Computed properties of K2Cd2SPo2 (C2/m)

K2Cd2SPo2 was derived from Cs2Cd2SPo2 (C2/m; itself a constructed crystal) by replacing Cs by K.

Method
Structure relaxed by HSE06 in our DFT code. Also run on that structure: the hybrid M06-HF (VASP). Relaxed separately: r2SCAN (our DFT code) and PBEsol (our DFT code).

Computing times, on virtual CPUs of a shared AMD EPYC server
Method | k-points | One run
HSE06 (our DFT code) | 4×4×4 | 73 s on 4 CPUs
PBEsol (our DFT code) | 6×6×6 | 2.2 min on 1 CPU
r2SCAN (our DFT code) | 6×6×6 | 2.5 min on 1 CPU
M06-HF (VASP) | 3×3×3 | not given
One run is the wall time to compute the 7-atom cell from scratch, at fixed geometry with those k-points, plus any analysis of its bands, orbitals and charges, which differs between methods. Semilocal runs correct the energies, forces and stresses of HSE06 (our DFT code) for a coarse k-mesh, and a single run's time leaves them out.

The formation energy's elemental references include the S8 molecule. Spin-orbit coupling splits the 6p bands of Po by 2 eV or more, so the gaps, masses and densities of states of a method without it are rough. M06-HF is a global hybrid meta-GGA of the Minnesota family, with many parameters that were fitted to molecules. M06-HF typically makes a semiconductor's gap 4.5 eV too wide. The HSE06 k-mesh is coarse, which can put its gap about 0.05 eV off.

Structure
Monoclinic, C2/m (No. 12), with a = 14.864 Å, b = 4.646 Å, c = 8.496 Å, β = 121.9°
S 2a (0, 0, 0)
Cd 4i (0.1873, 0, 0.075)
K 4i (0.5553, 0, 0.290)
Po 4i (0.1826, 0, 0.715)

Cd has 3 Po at 2.95 to 3.02 and 1 S at 2.51 Å.

Stability
At 0 K, HSE06 finds no imaginary vibration at the zone centre, though local-orbital LDA in the program CP2K finds almost no stiffness against one strain.

Properties
Property | Method and value
Band gap (eV) | HSE06 gives 1.53, r2SCAN gives 1.33, M06-HF gives 6.56, PBEsol gives 0.85
Formation energy (eV/atom) | HSE06 gives −0.838, r2SCAN gives −0.873, PBEsol gives −0.673
Volume per atom (Å³) | HSE06 gives 35.59, r2SCAN gives 35.05, PBEsol gives 33.89
Bulk modulus (GPa) | PBEsol gives 17
Harmonic-mean electron mass (m_e) | r2SCAN gives 0.153, PBEsol gives 0.113
Harmonic-mean hole mass (m_e) | PBEsol gives 0.60
Shear modulus (GPa) | PBEsol gives 7

In HSE06 the gap is nearly direct. The machine-learned potential PET-MAD-S 1.6 has no result, as it shrinks the cell's volume by over 3%, and such a cell with this element isn't given.